Relaxed crystal structures

ReN2 (P21/c), relaxed in r2SCAN:
{"group": "P2_1/c", "cell": {"a": 3.746, "b": 8.013, "c": 4.736, "beta": 114.59}, "sites": [["Re", "4e", 0.3364, 0.3295, 0.1534], ["N", "4e", 0.1732, -0.0393, 0.3509], ["N", "4e", 0.2539, 0.6889, 0.031]]}

AgReN2 (P63/mmc), relaxed in r2SCAN:
{"group": "P6_3/mmc", "cell": {"a": 2.844, "c": 13.411}, "sites": [["Ag", "2a", 0, 0, 0], ["Re", "2c", "1/3", "2/3", 0.25], ["N", "4e", 0, 0, 0.1588]]}
